Relaxed structures from a DFT study of C on N's site next to Ge on Si's site in Si3N4 (P63/m)

They can include metastable forms, forms that only their symmetry keeps from distorting, and reference structures, such as a clean host or a free molecule. Many lattices were held, and may come from another functional. Learned potentials proposed many of the starting structures, and made any amorphous part.

A supercell with the defect (1 C, 1 Ge, 47 N and 35 Si atoms, charge +1), relaxed in r2SCAN:
84
Lattice="3.8027 -6.5865 -5.8122 3.8027 6.5865 -5.8122 7.6055 0 5.8122" pbc="T T T"
N 6.191 -1.99 -9.445
N 9.876 -0.081 -9.374
N 6.604 2.186 -9.419
Si 5.385 -1.517 -7.985
Si 9.948 -1.11 -8.044
N 5.238 0.209 -7.981
Si 7.391 2.686 -7.948
N 10.049 -0.239 -6.57
Si 9.841 1.504 -6.552
Si 7.809 -2.657 -6.533
N 6.225 -1.967 -6.533
Si 5.179 1.152 -6.525
N 6.592 2.186 -6.49
N 11.409 -2.196 -5.182
N 5.183 -4.566 -5.092
Si 3.587 -3.902 -5.078
N 3.802 -2.195 -5.056
N 8.612 -2.144 -5.084
Si 5.388 -1.528 -5.076
Si 12.998 -1.516 -5.101
Si 10.029 -1.161 -5.096
N 5.172 0.185 -5.09
N 12.846 0.205 -5.087
N 9.007 1.884 -5.09
N 4.706 4.385 -5.093
Si 7.419 2.552 -5.016
Ge 6.181 5.463 -5.044
C 7.668 4.35 -4.45
Si 5.993 -4.968 -3.618
N 7.602 -4.35 -3.634
N 10.389 -4.377 -3.644
Si 7.809 -2.638 -3.625
N 6.213 -1.96 -3.607
N 2.382 -0.221 -3.633
N 10.036 -0.226 -3.635
Si 5.129 1.097 -3.625
Si 12.822 1.146 -3.624
Si 9.864 1.492 -3.639
N 6.577 2.015 -3.621
N 3.778 2.168 -3.623
N 11.438 2.185 -3.636
Si 3.961 3.88 -3.634
N 7.618 4.385 -2.765
Si 11.197 -3.903 -2.18
N 8.61 -2.158 -2.171
N 11.403 -2.192 -2.175
Si 10.025 -1.16 -2.175
Si 2.418 -1.147 -2.171
N 5.178 0.192 -2.153
N 9.001 1.966 -2.198
Si 7.401 2.579 -2.246
N 4.814 4.395 -2.194
Si 9.28 5.12 -2.247
N 5.186 -4.551 -2.144
N 3.798 -2.185 -2.052
Si 5.392 -1.52 -2.137
N 2.393 -0.156 -0.77
N 6.594 2.227 -0.769
N 9.977 4.59 -0.773
Si 9 -5.426 -0.722
N 7.616 -4.398 -0.729
N 10.395 -4.408 -0.726
Si 7.824 -2.683 -0.716
N 6.227 -1.971 -0.682
N 9.995 -0.212 -0.728
Si 5.179 1.183 -0.74
Si 9.815 1.503 -0.728
Si 2.21 1.563 -0.73
N 3.807 2.221 -0.723
N 11.396 2.179 -0.739
Si 11.587 3.887 -0.747
N 8.667 -2.209 0.716
Si 10.036 -1.156 0.722
N 5.244 0.255 0.721
N 8.97 1.954 0.717
Si 7.403 2.676 0.708
Si 5.501 -1.456 0.797
Si 7.901 -2.698 2.184
N 6.393 -1.884 2.196
Si 5.178 1.206 2.173
Si 9.792 1.502 2.18
N 5.204 0.225 3.618
N 8.972 1.981 3.626
N 8.664 -2.212 3.657

A supercell with the defect (1 C, 1 Ge, 47 N and 35 Si atoms, charge +1), relaxed in HSE06:
84
Lattice="3.8027 -6.5865 -5.8122 3.8027 6.5865 -5.8122 7.6055 0 5.8122" pbc="T T T"
N 6.192 -1.989 -9.447
N 9.88 -0.08 -9.376
N 6.603 2.187 -9.42
Si 5.385 -1.518 -7.986
Si 9.95 -1.109 -8.047
N 5.236 0.209 -7.98
Si 7.389 2.686 -7.949
N 10.048 -0.239 -6.572
Si 9.84 1.505 -6.552
Si 7.811 -2.658 -6.533
N 6.226 -1.968 -6.535
Si 5.178 1.152 -6.524
N 6.592 2.188 -6.489
N 11.409 -2.196 -5.186
N 5.182 -4.567 -5.092
Si 3.585 -3.902 -5.079
N 3.802 -2.195 -5.057
N 8.613 -2.146 -5.084
Si 5.389 -1.53 -5.077
Si 12.998 -1.517 -5.102
Si 10.029 -1.16 -5.097
N 5.173 0.184 -5.09
N 12.844 0.204 -5.086
N 9.007 1.887 -5.09
N 4.708 4.389 -5.093
Si 7.418 2.556 -5.014
Ge 6.181 5.464 -5.042
C 7.664 4.353 -4.428
Si 5.993 -4.966 -3.617
N 7.603 -4.35 -3.633
N 10.389 -4.378 -3.645
Si 7.81 -2.639 -3.625
N 6.213 -1.962 -3.608
N 2.385 -0.219 -3.633
N 10.034 -0.225 -3.637
Si 5.127 1.095 -3.624
Si 12.821 1.146 -3.623
Si 9.864 1.493 -3.639
N 6.574 2.016 -3.622
N 3.778 2.168 -3.622
N 11.439 2.185 -3.635
Si 3.962 3.88 -3.635
N 7.618 4.385 -2.783
Si 11.196 -3.903 -2.181
N 8.611 -2.158 -2.17
N 11.402 -2.192 -2.177
Si 10.025 -1.159 -2.176
Si 2.422 -1.145 -2.171
N 5.179 0.19 -2.152
N 9 1.967 -2.198
Si 7.4 2.58 -2.249
N 4.816 4.396 -2.194
Si 9.279 5.117 -2.249
N 5.184 -4.552 -2.144
N 3.798 -2.186 -2.05
Si 5.393 -1.522 -2.138
N 2.399 -0.159 -0.766
N 6.594 2.226 -0.771
N 9.977 4.591 -0.774
Si 8.998 -5.427 -0.722
N 7.615 -4.398 -0.728
N 10.393 -4.408 -0.727
Si 7.824 -2.684 -0.715
N 6.226 -1.972 -0.681
N 9.995 -0.21 -0.73
Si 5.179 1.181 -0.739
Si 9.815 1.505 -0.728
Si 2.211 1.562 -0.729
N 3.808 2.22 -0.723
N 11.397 2.18 -0.739
Si 11.587 3.888 -0.747
N 8.668 -2.207 0.717
Si 10.038 -1.155 0.721
N 5.244 0.253 0.722
N 8.97 1.955 0.718
Si 7.402 2.676 0.707
Si 5.498 -1.459 0.799
Si 7.904 -2.698 2.185
N 6.394 -1.888 2.195
Si 5.177 1.205 2.173
Si 9.792 1.504 2.181
N 5.203 0.223 3.619
N 8.972 1.979 3.628
N 8.665 -2.209 3.659

A supercell with the defect (1 C, 1 Ge, 47 N and 35 Si atoms, charge +1), relaxed in PBEsol:
84
Lattice="3.8027 -6.5865 -5.8122 3.8027 6.5865 -5.8122 7.6055 0 5.8122" pbc="T T T"
N 6.202 -2.001 -9.445
N 9.88 -0.069 -9.379
N 6.588 2.186 -9.419
Si 5.392 -1.532 -7.985
Si 9.965 -1.1 -8.046
N 5.236 0.197 -7.98
Si 7.372 2.689 -7.948
N 10.057 -0.226 -6.57
Si 9.833 1.518 -6.553
Si 7.827 -2.659 -6.534
N 6.236 -1.979 -6.535
Si 5.171 1.141 -6.524
N 6.576 2.188 -6.488
N 11.409 -2.196 -5.19
N 5.172 -4.553 -5.094
Si 3.568 -3.9 -5.079
N 3.802 -2.194 -5.054
N 8.625 -2.14 -5.084
Si 5.396 -1.545 -5.077
Si 13.006 -1.531 -5.1
Si 10.038 -1.147 -5.095
N 5.167 0.171 -5.092
N 12.842 0.191 -5.086
N 8.996 1.896 -5.092
N 4.726 4.392 -5.094
Si 7.404 2.566 -5.015
Ge 6.2 5.473 -5.045
C 7.665 4.352 -4.415
Si 5.986 -4.952 -3.62
N 7.602 -4.352 -3.635
N 10.374 -4.381 -3.644
Si 7.825 -2.641 -3.626
N 6.221 -1.975 -3.607
N 2.389 -0.206 -3.633
N 10.04 -0.211 -3.635
Si 5.118 1.083 -3.626
Si 12.811 1.134 -3.624
Si 9.855 1.509 -3.639
N 6.563 2.014 -3.622
N 3.78 2.169 -3.623
N 11.438 2.185 -3.637
Si 3.981 3.879 -3.634
N 7.618 4.385 -2.792
Si 11.181 -3.902 -2.18
N 8.622 -2.154 -2.17
N 11.402 -2.191 -2.177
Si 2.43 -1.132 -2.171
Si 10.033 -1.147 -2.175
N 5.175 0.176 -2.153
N 8.992 1.984 -2.197
Si 7.383 2.587 -2.246
N 4.834 4.394 -2.193
Si 9.282 5.101 -2.247
N 5.174 -4.54 -2.145
Si 5.399 -1.538 -2.137
N 3.797 -2.185 -2.041
N 2.401 -0.144 -0.766
N 6.579 2.226 -0.768
N 9.985 4.577 -0.772
Si 8.988 -5.441 -0.723
N 7.615 -4.398 -0.73
N 10.38 -4.412 -0.727
Si 7.838 -2.686 -0.716
N 6.233 -1.986 -0.68
N 9.998 -0.196 -0.729
Si 5.17 1.169 -0.741
Si 9.808 1.521 -0.728
Si 2.205 1.577 -0.729
N 3.808 2.22 -0.723
N 11.397 2.181 -0.74
Si 11.604 3.888 -0.748
N 8.682 -2.207 0.715
Si 10.046 -1.142 0.721
N 5.239 0.239 0.72
N 8.961 1.965 0.718
Si 7.386 2.677 0.708
Si 5.497 -1.476 0.798
Si 7.92 -2.701 2.184
N 6.403 -1.896 2.195
Si 5.166 1.19 2.172
Si 9.787 1.518 2.18
N 5.194 0.209 3.619
N 8.963 1.99 3.627
N 8.681 -2.21 3.657

A supercell with the defect (1 C, 1 Ge, 47 N and 35 Si atoms, charge +1), relaxed in RPBE:
84
Lattice="3.8027 -6.5865 -5.8122 3.8027 6.5865 -5.8122 7.6055 0 5.8122" pbc="T T T"
N 6.201 -1.998 -9.445
N 9.869 -0.069 -9.376
N 6.593 2.183 -9.419
Si 5.392 -1.529 -7.985
Si 9.961 -1.101 -8.045
N 5.242 0.198 -7.98
Si 7.374 2.688 -7.947
N 10.055 -0.228 -6.57
Si 9.834 1.515 -6.553
Si 7.825 -2.657 -6.533
N 6.236 -1.974 -6.534
Si 5.173 1.142 -6.524
N 6.58 2.185 -6.488
N 11.409 -2.196 -5.191
N 5.173 -4.557 -5.094
Si 3.571 -3.902 -5.079
N 3.802 -2.194 -5.053
N 8.62 -2.135 -5.084
Si 5.395 -1.542 -5.077
Si 13.006 -1.529 -5.101
Si 10.036 -1.148 -5.095
N 5.17 0.172 -5.092
N 12.849 0.193 -5.086
N 8.996 1.891 -5.092
N 4.721 4.39 -5.094
Si 7.406 2.561 -5.015
Ge 6.198 5.473 -5.048
C 7.67 4.349 -4.431
Si 5.986 -4.953 -3.619
N 7.602 -4.351 -3.635
N 10.377 -4.382 -3.644
Si 7.821 -2.638 -3.626
N 6.22 -1.969 -3.607
N 2.382 -0.209 -3.634
N 10.038 -0.214 -3.635
Si 5.12 1.083 -3.626
Si 12.815 1.135 -3.623
Si 9.856 1.505 -3.639
N 6.569 2.007 -3.622
N 3.779 2.168 -3.623
N 11.438 2.185 -3.637
Si 3.978 3.88 -3.634
N 7.619 4.385 -2.778
Si 11.183 -3.903 -2.181
N 8.617 -2.15 -2.17
N 11.402 -2.191 -2.177
Si 2.426 -1.134 -2.173
Si 10.03 -1.148 -2.175
N 5.178 0.178 -2.153
N 8.992 1.979 -2.197
Si 7.386 2.584 -2.246
N 4.831 4.395 -2.193
Si 9.284 5.105 -2.247
N 5.175 -4.541 -2.144
Si 5.398 -1.534 -2.136
N 3.797 -2.184 -2.038
N 2.394 -0.142 -0.772
N 6.581 2.224 -0.768
N 9.985 4.58 -0.772
Si 8.992 -5.439 -0.722
N 7.615 -4.398 -0.729
N 10.385 -4.415 -0.727
Si 7.836 -2.684 -0.716
N 6.234 -1.981 -0.68
N 9.993 -0.199 -0.729
Si 5.171 1.171 -0.74
Si 9.808 1.517 -0.728
Si 2.204 1.577 -0.731
N 3.808 2.221 -0.723
N 11.397 2.179 -0.74
Si 11.6 3.887 -0.748
N 8.68 -2.207 0.714
Si 10.043 -1.144 0.721
N 5.239 0.241 0.72
N 8.959 1.96 0.718
Si 7.388 2.676 0.708
Si 5.501 -1.472 0.798
Si 7.919 -2.7 2.184
N 6.409 -1.883 2.196
Si 5.169 1.192 2.173
Si 9.786 1.515 2.179
N 5.197 0.212 3.619
N 8.963 1.987 3.625
N 8.678 -2.21 3.658
